Relaxed structures: Fd-3m YRh2(110) on Fm-3m MgS(100)

2 cells of YRh2(110) on 6 of MgS(100), with [001] along [011]; the film is strained by +3.9% and −2.1% in the plane and −0.3% along its normal. The learned potential PET-MAD placed the film on the substrate, for up to three pairs of terminations. DFT then relaxed up to 6 Å on each side of the interface, with the rest of the substrate held and the rest of the film rigid, and the same atoms of each slab alone.

The interface (42 Mg, 40 Rh, 42 S and 20 Y atoms), relaxed in r2SCAN+rVV10:
144
Lattice="7.3259 0 0 0 10.9889 0 0 0 43.2" pbc="T T F"
S 1.83 1.828 6.966
S 5.493 1.828 6.966
S 1.83 5.491 6.966
S 5.493 5.491 6.966
S 1.83 9.153 6.966
S 5.493 9.153 6.966
Mg 3.66 -0.001 7.15
Mg 7.323 -0.001 7.15
Mg 3.66 3.662 7.15
Mg 7.323 3.662 7.15
Mg 3.66 7.325 7.15
Mg 7.323 7.325 7.15
Mg 1.831 1.831 9.578
Mg 5.494 1.831 9.578
Mg 1.831 5.494 9.578
Mg 5.494 5.494 9.578
Mg 1.831 9.156 9.578
Mg 5.494 9.156 9.578
S -0.001 3.66 9.657
S 3.662 3.66 9.657
S -0.001 7.323 9.657
S 3.662 7.323 9.657
S -0.001 10.986 9.657
S 3.662 10.986 9.657
Mg 0 0 12.221
Mg 3.663 0 12.221
S 1.831 1.831 12.221
S 5.494 1.831 12.221
Mg 0 3.663 12.221
Mg 3.663 3.663 12.221
S 1.831 5.494 12.221
S 5.494 5.494 12.221
Mg 0 7.326 12.221
Mg 3.663 7.326 12.221
S 1.831 9.157 12.221
S 5.494 9.157 12.221
S 0 0 14.811
S 3.663 0 14.811
Mg 1.831 1.831 14.811
Mg 5.494 1.831 14.811
S 0 3.663 14.811
S 3.663 3.663 14.811
Mg 1.831 5.494 14.811
Mg 5.494 5.494 14.811
S 0 7.326 14.811
S 3.663 7.326 14.811
Mg 1.831 9.157 14.811
Mg 5.494 9.157 14.811
Mg 0 0 17.401
Mg 3.663 0 17.401
S 1.831 1.831 17.401
S 5.494 1.831 17.401
Mg 0 3.663 17.401
Mg 3.663 3.663 17.401
S 1.831 5.494 17.401
S 5.494 5.494 17.401
Mg 0 7.326 17.401
Mg 3.663 7.326 17.401
S 1.831 9.157 17.401
S 5.494 9.157 17.401
Mg 1.8 1.831 19.917
Mg 5.541 1.831 20.022
S 0.004 3.679 20.013
S 3.664 3.67 19.977
Mg 1.807 5.471 20.034
Mg 5.507 5.466 19.982
S 3.625 7.325 19.976
Mg 1.807 9.18 20.034
Mg 5.507 9.185 19.981
S 0.005 10.972 20.012
S 3.664 10.981 19.978
S 0.007 7.325 20.058
S 1.838 1.831 22.4
Mg 3.696 0.034 22.518
Mg 3.697 3.627 22.517
Mg 3.633 7.326 22.47
S 5.519 1.83 22.602
S 5.444 5.564 22.555
S 5.444 9.088 22.553
Mg 7.233 7.326 22.674
S 1.851 5.468 22.812
S 1.85 9.181 22.811
Mg 0.029 0.043 22.992
Mg 0.029 3.618 22.99
Rh 1.805 7.322 24.553
Rh 1.961 1.826 24.678
Rh 5.361 4.641 24.683
Rh 5.361 10.002 24.684
Y 4.755 1.827 25.394
Y 2.608 4.584 25.56
Y 2.608 10.059 25.56
Y 4.655 7.321 25.811
Rh 7.317 0.434 25.94
Rh 7.317 3.219 25.94
Rh 0.009 5.945 25.996
Rh 0.009 8.697 25.996
Rh 5.464 4.55 27.247
Rh 1.903 7.32 27.191
Rh 5.464 10.092 27.247
Rh 1.812 1.826 27.253
Y 6.354 1.826 28.438
Rh 3.64 0.45 28.515
Rh 3.64 3.202 28.515
Y 0.935 4.566 28.456
Rh 3.671 5.941 28.507
Y 6.445 7.321 28.495
Rh 3.671 8.7 28.506
Y 0.935 10.075 28.456
Rh 1.83 1.828 29.834
Rh 5.494 4.572 29.835
Rh 1.83 7.322 29.834
Rh 5.494 10.066 29.835
Rh 7.324 0.452 31.157
Y 4.559 1.829 31.157
Rh 0 3.2 31.157
Y 2.764 4.575 31.157
Rh 7.324 5.946 31.157
Y 4.559 7.323 31.157
Rh 0 8.695 31.157
Y 2.764 10.069 31.157
Rh 1.828 1.824 32.524
Rh 5.498 4.569 32.524
Rh 1.828 7.318 32.524
Rh 5.498 10.064 32.524
Y 6.463 1.826 33.705
Y 0.863 4.574 33.706
Y 6.463 7.32 33.705
Y 0.863 10.068 33.706
Rh 3.665 0.448 33.809
Rh 3.664 3.194 33.81
Rh 3.665 5.943 33.809
Rh 3.664 8.689 33.81
Rh 1.898 1.82 35.192
Rh 5.431 4.565 35.195
Rh 1.898 7.314 35.192
Rh 5.431 10.06 35.195
Rh -0.001 0.449 36.206
Rh 0.008 3.199 36.206
Rh -0.001 5.943 36.206
Rh 0.008 8.693 36.206
Y 4.703 1.825 36.283
Y 2.628 4.571 36.281
Y 4.703 7.319 36.283
Y 2.628 10.066 36.281

The strained slab of Fd-3m YRh2(110) alone (40 Rh and 20 Y atoms), relaxed in r2SCAN+rVV10:
60
Lattice="7.3259 0 0 0 10.9889 0 0 0 25.6" pbc="T T F"
Rh 1.958 1.819 6.997
Rh 5.323 4.567 6.998
Rh 1.958 7.313 6.997
Rh 5.323 10.061 6.998
Y 4.639 1.819 7.943
Y 2.64 4.566 7.943
Y 4.639 7.314 7.943
Y 2.64 10.061 7.943
Rh 7.303 0.446 8.257
Rh 7.303 3.193 8.257
Rh 7.303 5.941 8.257
Rh 7.303 8.688 8.257
Rh 1.847 1.82 9.525
Rh 5.433 4.568 9.526
Rh 1.847 7.314 9.525
Rh 5.433 10.062 9.526
Y 6.394 1.821 10.74
Y 0.886 4.568 10.739
Y 6.394 7.315 10.74
Y 0.886 10.063 10.739
Rh 3.64 0.447 10.815
Rh 3.64 3.194 10.814
Rh 3.64 5.941 10.815
Rh 3.64 8.688 10.814
Rh 1.807 1.823 12.126
Rh 5.472 4.567 12.127
Rh 1.807 7.317 12.126
Rh 5.472 10.061 12.127
Rh 7.301 0.446 13.448
Y 4.537 1.823 13.449
Rh 7.304 3.195 13.448
Y 2.741 4.57 13.448
Rh 7.301 5.941 13.448
Y 4.537 7.318 13.449
Rh 7.304 8.689 13.448
Y 2.741 10.064 13.448
Rh 1.806 1.819 14.816
Rh 5.475 4.564 14.816
Rh 1.806 7.313 14.816
Rh 5.475 10.059 14.816
Y 6.44 1.82 15.997
Y 0.841 4.569 15.998
Y 6.44 7.315 15.997
Y 0.841 10.063 15.998
Rh 3.643 0.443 16.101
Rh 3.642 3.189 16.101
Rh 3.643 5.937 16.101
Rh 3.642 8.683 16.101
Rh 1.875 1.814 17.484
Rh 5.408 4.56 17.487
Rh 1.875 7.309 17.484
Rh 5.408 10.054 17.487
Rh 7.303 0.444 18.497
Rh 7.311 3.193 18.498
Rh 7.303 5.938 18.497
Rh 7.311 8.688 18.498
Y 4.681 1.82 18.575
Y 2.606 4.566 18.572
Y 4.681 7.314 18.575
Y 2.606 10.06 18.572

The interface (42 Mg, 40 Rh, 42 S and 20 Y atoms), relaxed in r2SCAN+rVV10:
144
Lattice="7.3259 0 0 0 10.9889 0 0 0 43.2" pbc="T T F"
S 1.83 1.828 6.513
S 5.493 1.828 6.513
S 1.83 5.491 6.513
S 5.493 5.491 6.513
S 1.83 9.153 6.513
S 5.493 9.153 6.513
Mg 3.66 -0.001 6.697
Mg 7.323 -0.001 6.697
Mg 3.66 3.662 6.697
Mg 7.323 3.662 6.697
Mg 3.66 7.325 6.697
Mg 7.323 7.325 6.697
Mg 1.831 1.831 9.125
Mg 5.494 1.831 9.125
Mg 1.831 5.494 9.125
Mg 5.494 5.494 9.125
Mg 1.831 9.156 9.125
Mg 5.494 9.156 9.125
S -0.001 3.66 9.205
S 3.662 3.66 9.205
S -0.001 7.323 9.205
S 3.662 7.323 9.205
S -0.001 10.986 9.205
S 3.662 10.986 9.205
Mg 0 0 11.768
Mg 3.663 0 11.768
S 1.831 1.831 11.768
S 5.494 1.831 11.768
Mg 0 3.663 11.768
Mg 3.663 3.663 11.768
S 1.831 5.494 11.768
S 5.494 5.494 11.768
Mg 0 7.326 11.768
Mg 3.663 7.326 11.768
S 1.831 9.157 11.768
S 5.494 9.157 11.768
S 0 0 14.359
S 3.663 0 14.359
Mg 1.831 1.831 14.359
Mg 5.494 1.831 14.359
S 0 3.663 14.359
S 3.663 3.663 14.359
Mg 1.831 5.494 14.359
Mg 5.494 5.494 14.359
S 0 7.326 14.359
S 3.663 7.326 14.359
Mg 1.831 9.157 14.359
Mg 5.494 9.157 14.359
Mg 0 0 16.949
Mg 3.663 0 16.949
S 1.831 1.831 16.949
S 5.494 1.831 16.949
Mg 0 3.663 16.949
Mg 3.663 3.663 16.949
S 1.831 5.494 16.949
S 5.494 5.494 16.949
Mg 0 7.326 16.949
Mg 3.663 7.326 16.949
S 1.831 9.157 16.949
S 5.494 9.157 16.949
Mg 1.786 1.831 19.44
S 3.685 3.67 19.51
S 7.308 3.691 19.55
S 3.643 7.325 19.51
S 3.683 10.982 19.512
Mg 5.563 1.831 19.559
Mg 1.801 5.455 19.588
Mg 5.515 5.477 19.588
Mg 1.801 9.194 19.587
Mg 5.514 9.174 19.589
S 7.308 10.959 19.551
S 0.004 7.325 19.667
S 1.693 1.834 21.878
Mg 3.674 7.326 21.93
Mg 3.618 0.127 21.986
Mg 3.621 3.533 21.983
S 5.503 1.832 22.203
S 1.896 5.412 22.29
S 5.396 5.504 22.343
Mg 7.165 7.329 22.269
S 1.891 9.23 22.288
S 5.393 9.151 22.341
Mg 7.295 3.702 22.636
Mg 7.298 10.95 22.628
Rh 1.901 7.316 23.895
Rh 2.215 1.818 24.103
Y 4.808 1.82 24.975
Y 2.618 4.606 25.013
Y 4.782 7.31 24.995
Y 2.621 10.021 25.012
Rh 0.082 0.437 25.34
Rh 0.083 3.196 25.341
Rh 0.021 5.916 25.264
Rh 0.022 8.709 25.265
Rh 5.474 4.543 26.407
Rh 5.475 10.08 26.409
Rh 1.878 7.311 26.49
Rh 1.848 1.815 26.605
Rh 3.692 5.931 27.719
Rh 3.692 8.69 27.719
Rh 3.678 0.438 27.801
Y 6.406 1.815 27.832
Rh 3.678 3.193 27.8
Y 0.929 4.586 27.805
Y 6.431 7.31 27.753
Y 0.929 10.033 27.805
Rh 1.865 1.816 29.127
Rh 5.518 4.57 29.086
Rh 1.856 7.31 29.072
Rh 5.518 10.05 29.086
Rh 0.029 0.442 30.413
Y 4.591 1.819 30.414
Rh 0.032 3.19 30.413
Y 2.795 4.565 30.414
Rh 0.029 5.936 30.413
Y 4.591 7.313 30.414
Rh 0.032 8.685 30.413
Y 2.795 10.06 30.414
Rh 1.89 1.813 31.68
Rh 1.89 7.307 31.68
Rh 5.53 4.561 31.791
Rh 5.53 10.055 31.791
Y 6.442 1.815 33.009
Y 0.922 4.563 33.026
Y 6.442 7.309 33.009
Y 0.922 10.057 33.026
Rh 3.672 0.421 33.089
Rh 3.67 3.204 33.088
Rh 3.672 5.916 33.089
Rh 3.67 8.699 33.088
Rh 1.824 1.811 34.253
Rh 1.824 7.306 34.253
Rh 5.432 4.556 34.502
Rh 5.432 10.05 34.502
Rh 0.022 0.441 35.51
Rh 0.026 3.187 35.511
Rh 0.022 5.935 35.51
Rh 0.026 8.681 35.511
Y 4.637 1.811 35.668
Y 4.637 7.306 35.668
Y 2.573 4.558 35.819
Y 2.573 10.053 35.819
Rh 2.095 1.813 36.749
Rh 2.095 7.307 36.749

The strained slab of Fd-3m YRh2(110) alone (40 Rh and 20 Y atoms), relaxed in r2SCAN+rVV10:
60
Lattice="7.3259 0 0 0 10.9889 0 0 0 25.92" pbc="T T F"
Rh 2.081 1.81 6.593
Rh 2.081 7.305 6.593
Y 2.56 4.557 7.552
Y 2.56 10.052 7.552
Y 4.603 1.81 7.705
Y 4.603 7.304 7.705
Rh 0.016 0.444 7.868
Rh 0.015 3.177 7.868
Rh 0.016 5.939 7.868
Rh 0.015 8.671 7.868
Rh 5.418 4.558 8.934
Rh 5.418 10.052 8.934
Rh 1.829 1.81 9.114
Rh 1.829 7.304 9.114
Rh 3.653 0.431 10.332
Y 6.41 1.811 10.332
Rh 3.652 3.19 10.332
Y 0.884 4.558 10.329
Rh 3.653 5.926 10.332
Y 6.41 7.305 10.332
Rh 3.652 8.685 10.332
Y 0.884 10.052 10.329
Rh 5.495 4.558 11.635
Rh 5.495 10.052 11.635
Rh 1.804 1.811 11.655
Rh 1.804 7.305 11.655
Rh 7.32 0.437 12.97
Y 4.555 1.814 12.971
Rh 7.323 3.186 12.97
Y 2.76 4.56 12.97
Rh 7.32 5.932 12.97
Y 4.555 7.308 12.971
Rh 7.323 8.68 12.97
Y 2.76 10.055 12.97
Rh 1.854 1.808 14.236
Rh 1.854 7.303 14.236
Rh 5.495 4.556 14.347
Rh 5.495 10.05 14.347
Rh 3.636 0.417 15.645
Y 6.407 1.81 15.566
Rh 3.635 3.2 15.645
Y 0.887 4.558 15.583
Rh 3.636 5.911 15.645
Y 6.407 7.304 15.566
Rh 3.635 8.694 15.645
Y 0.887 10.052 15.583
Rh 1.789 1.806 16.809
Rh 1.789 7.301 16.809
Rh 5.396 4.551 17.059
Rh 5.396 10.045 17.059
Rh 7.312 0.436 18.066
Rh 7.317 3.182 18.068
Rh 7.312 5.93 18.066
Rh 7.317 8.676 18.068
Y 4.601 1.806 18.225
Y 4.601 7.301 18.225
Y 2.538 4.553 18.375
Y 2.538 10.048 18.375
Rh 2.06 1.808 19.306
Rh 2.06 7.302 19.306

The interface (42 Mg, 40 Rh, 42 S and 20 Y atoms), relaxed in r2SCAN+rVV10:
144
Lattice="7.3259 0 0 0 10.9889 0 0 0 43.2" pbc="T T F"
S 1.83 1.828 6.757
S 5.493 1.828 6.757
S 1.83 5.491 6.757
S 5.493 5.491 6.757
S 1.83 9.153 6.757
S 5.493 9.153 6.757
Mg 3.66 -0.001 6.941
Mg 7.323 -0.001 6.941
Mg 3.66 3.662 6.941
Mg 7.323 3.662 6.941
Mg 3.66 7.325 6.941
Mg 7.323 7.325 6.941
Mg 1.831 1.831 9.368
Mg 5.494 1.831 9.368
S -0.001 3.66 9.448
S 3.662 3.66 9.448
Mg 1.831 5.494 9.368
Mg 5.494 5.494 9.368
S -0.001 7.323 9.448
S 3.662 7.323 9.448
Mg 1.831 9.156 9.368
Mg 5.494 9.156 9.368
S -0.001 10.986 9.448
S 3.662 10.986 9.448
Mg 0 0 12.012
Mg 3.663 0 12.012
S 1.831 1.831 12.012
S 5.494 1.831 12.012
Mg 0 3.663 12.012
Mg 3.663 3.663 12.012
S 1.831 5.494 12.012
S 5.494 5.494 12.012
Mg 0 7.326 12.012
Mg 3.663 7.326 12.012
S 1.831 9.157 12.012
S 5.494 9.157 12.012
S 0 0 14.602
S 3.663 0 14.602
Mg 1.831 1.831 14.602
Mg 5.494 1.831 14.602
S 0 3.663 14.602
S 3.663 3.663 14.602
Mg 1.831 5.494 14.602
Mg 5.494 5.494 14.602
S 0 7.326 14.602
S 3.663 7.326 14.602
Mg 1.831 9.157 14.602
Mg 5.494 9.157 14.602
Mg 0 0 17.192
Mg 3.663 0 17.192
S 1.831 1.831 17.192
S 5.494 1.831 17.192
Mg 0 3.663 17.192
Mg 3.663 3.663 17.192
S 1.831 5.494 17.192
S 5.494 5.494 17.192
Mg 0 7.326 17.192
Mg 3.663 7.326 17.192
S 1.831 9.157 17.192
S 5.494 9.157 17.192
Mg 1.792 1.849 19.732
S 7.303 3.659 19.728
Mg 1.78 5.471 19.743
Mg 5.528 1.855 19.814
S 3.692 3.666 19.761
Mg 5.536 5.463 19.814
S 7.306 7.366 19.782
Mg 1.918 9.16 19.811
Mg 5.421 9.162 19.804
S 7.307 10.947 19.774
S 3.675 0.026 19.864
S 3.674 7.295 19.873
S 1.735 1.827 22.242
Mg 3.365 3.676 22.179
Mg 0.14 7.465 22.239
Mg 0.169 10.855 22.22
S 1.711 5.499 22.272
S 5.535 9.168 22.484
S 5.509 1.911 22.607
S 5.495 5.399 22.602
Mg 3.588 7.097 22.604
S 1.931 9.146 22.602
Mg 3.587 0.239 22.698
Mg 0.191 3.632 23.096
Rh 1.988 2.194 24.841
Rh 1.994 5.031 24.812
Rh 1.917 7.736 24.791
Rh 1.89 10.474 24.78
Y 4.635 3.602 24.982
Y 6.524 0.932 25.055
Y 6.523 6.28 25.061
Y 4.66 9.104 25.059
Rh 0.091 3.618 26.009
Rh 3.766 0.785 26.084
Rh 3.765 6.413 26.098
Rh 0.075 9.094 26.078
Rh 5.588 2.229 27.429
Rh 5.588 4.983 27.442
Y 1.096 0.868 27.504
Y 2.777 3.604 27.467
Y 1.097 6.344 27.504
Rh 5.611 7.731 27.494
Y 2.756 9.098 27.461
Rh 5.617 10.466 27.494
Rh 3.75 0.858 28.724
Rh 0.118 3.604 28.702
Rh 3.748 6.351 28.729
Rh 0.139 9.096 28.724
Y 6.495 0.86 30.069
Rh 1.936 2.232 30.069
Y 4.699 3.606 30.069
Rh 1.933 4.978 30.069
Y 6.495 6.354 30.069
Rh 1.936 7.726 30.069
Y 4.699 9.101 30.069
Rh 1.933 10.472 30.069
Rh 3.767 0.856 31.385
Rh 0.102 3.606 31.384
Rh 3.767 6.35 31.385
Rh 0.102 9.101 31.384
Rh 5.598 2.232 32.742
Rh 5.6 4.978 32.742
Rh 5.598 7.726 32.742
Rh 5.6 10.472 32.742
Y 1.022 0.859 32.759
Y 2.846 3.607 32.759
Y 1.022 6.354 32.759
Y 2.846 9.102 32.759
Rh 3.798 0.856 34
Rh 0.074 3.601 34.005
Rh 3.798 6.351 34
Rh 0.074 9.095 34.005
Rh 1.936 2.231 35.294
Rh 1.937 4.976 35.293
Rh 1.936 7.726 35.294
Rh 1.937 10.47 35.293
Y 6.628 0.857 35.582
Y 4.57 3.604 35.581
Y 6.628 6.351 35.582
Y 4.57 9.098 35.581
Rh 3.959 0.855 36.487
Rh 7.251 3.607 36.492
Rh 3.959 6.349 36.487
Rh 7.251 9.101 36.492

The strained slab of Fd-3m YRh2(110) alone (40 Rh and 20 Y atoms), relaxed in r2SCAN+rVV10:
60
Lattice="7.3259 0 0 0 10.9889 0 0 0 25.6" pbc="T T F"
Y 6.617 0.859 7.014
Y 4.53 3.604 7.012
Y 6.617 6.349 7.015
Y 4.537 9.098 7.014
Rh 1.916 2.233 7.094
Rh 1.911 4.981 7.095
Rh 1.915 7.728 7.094
Rh 1.91 10.475 7.094
Rh 3.823 0.854 8.137
Rh 0.003 3.601 8.137
Rh 3.823 6.35 8.137
Rh 0.002 9.096 8.137
Rh 5.575 2.228 9.515
Rh 5.575 4.975 9.515
Rh 5.576 7.722 9.516
Rh 5.576 10.47 9.516
Y 1.057 0.854 9.577
Y 2.768 3.602 9.577
Y 1.057 6.349 9.577
Y 2.768 9.096 9.575
Rh 3.723 0.854 10.792
Rh 0.102 3.602 10.792
Rh 3.723 6.349 10.792
Rh 0.103 9.096 10.793
Y 6.472 0.858 12.153
Rh 1.914 2.23 12.153
Y 4.677 3.604 12.153
Rh 1.911 4.976 12.153
Y 6.472 6.352 12.153
Rh 1.914 7.724 12.153
Y 4.677 9.099 12.153
Rh 1.911 10.47 12.153
Rh 3.745 0.854 13.469
Rh 0.08 3.605 13.468
Rh 3.745 6.348 13.469
Rh 0.08 9.099 13.468
Y 1 0.857 14.843
Rh 5.575 2.23 14.826
Y 2.824 3.605 14.843
Rh 5.577 4.976 14.826
Y 1 6.352 14.843
Rh 5.575 7.725 14.826
Y 2.824 9.1 14.843
Rh 5.577 10.47 14.826
Rh 3.776 0.854 16.084
Rh 0.051 3.599 16.089
Rh 3.776 6.349 16.084
Rh 0.051 9.094 16.089
Rh 1.914 2.229 17.378
Rh 1.914 4.974 17.377
Rh 1.914 7.724 17.378
Rh 1.914 10.469 17.377
Y 6.606 0.855 17.666
Y 4.547 3.602 17.665
Y 6.606 6.35 17.666
Y 4.547 9.097 17.665
Rh 3.936 0.853 18.571
Rh 7.229 3.605 18.576
Rh 3.936 6.347 18.571
Rh 7.229 9.099 18.576
